Relaxed structures: CdBr2 on BiBrTe

In the stack, the two sheets are strained by up to about 3% to share a cell.

The stack (Bi12Br38Cd13Te12), relaxed in r2SCAN+rVV10:
75
Lattice="14.5977 0 0 7.2989 12.642 0 0 0 24.3952" pbc="T T F"
Br 2.433 0.001 6.964
Br 6.082 2.108 6.966
Br 13.379 2.108 6.965
Br 9.732 4.214 6.967
Br 17.028 4.215 6.964
Br 6.083 6.32 6.965
Br 13.382 6.323 6.964
Br 9.734 8.429 6.965
Br 17.03 8.427 6.963
Br 6.082 10.532 6.964
Br 13.383 10.535 6.964
Br 17.031 12.64 6.965
Bi 7.301 0 8.833
Bi 14.596 0.001 8.822
Bi 3.65 2.109 8.829
Bi 10.946 2.108 8.833
Bi 7.299 4.213 8.836
Bi 14.596 4.217 8.83
Bi 3.648 6.32 8.832
Bi 10.949 6.321 8.832
Bi 7.298 8.425 8.827
Bi 14.599 8.428 8.832
Bi 10.952 10.535 8.825
Bi 18.245 10.533 8.829
Te 4.865 0.009 10.61
Te 8.513 2.106 10.623
Te 15.805 2.11 10.604
Te 4.864 4.218 10.62
Te 12.161 4.212 10.619
Te 8.523 6.32 10.617
Te 15.812 6.322 10.623
Te 4.87 8.421 10.614
Te 12.171 8.432 10.616
Te 8.521 10.535 10.595
Te 15.814 10.534 10.621
Te 19.459 12.633 10.606
Br 12.669 0.83 14.283
Br 2.006 1.785 14.286
Br 5.929 2.758 14.263
Br 9.855 3.737 14.26
Br 13.793 4.71 14.265
Br 17.718 5.681 14.263
Br 7.037 6.655 14.269
Br 10.969 7.619 14.27
Br 14.906 8.596 14.26
Br 18.832 9.582 14.273
Br 8.163 10.543 14.297
Br 12.099 11.502 14.278
Br 16.032 12.491 14.263
Cd 0.31 0.172 15.829
Cd 4.243 1.142 15.823
Cd 8.171 2.114 15.817
Cd 12.101 3.091 15.821
Cd 16.031 4.063 15.822
Cd 5.361 5.031 15.818
Cd 9.292 6.004 15.819
Cd 13.224 6.979 15.819
Cd 17.152 7.948 15.819
Cd 6.484 8.921 15.825
Cd 10.419 9.893 15.825
Cd 14.348 10.866 15.82
Cd 18.276 11.839 15.822
Br 6.486 0.494 17.359
Br 10.416 1.466 17.361
Br 14.348 2.442 17.363
Br 3.68 3.413 17.361
Br 7.608 4.384 17.359
Br 11.541 5.356 17.36
Br 15.469 6.33 17.361
Br 4.8 7.303 17.362
Br 8.732 8.273 17.363
Br 12.663 9.244 17.362
Br 16.589 10.218 17.362
Br 20.52 11.191 17.364
Br 9.856 12.164 17.365
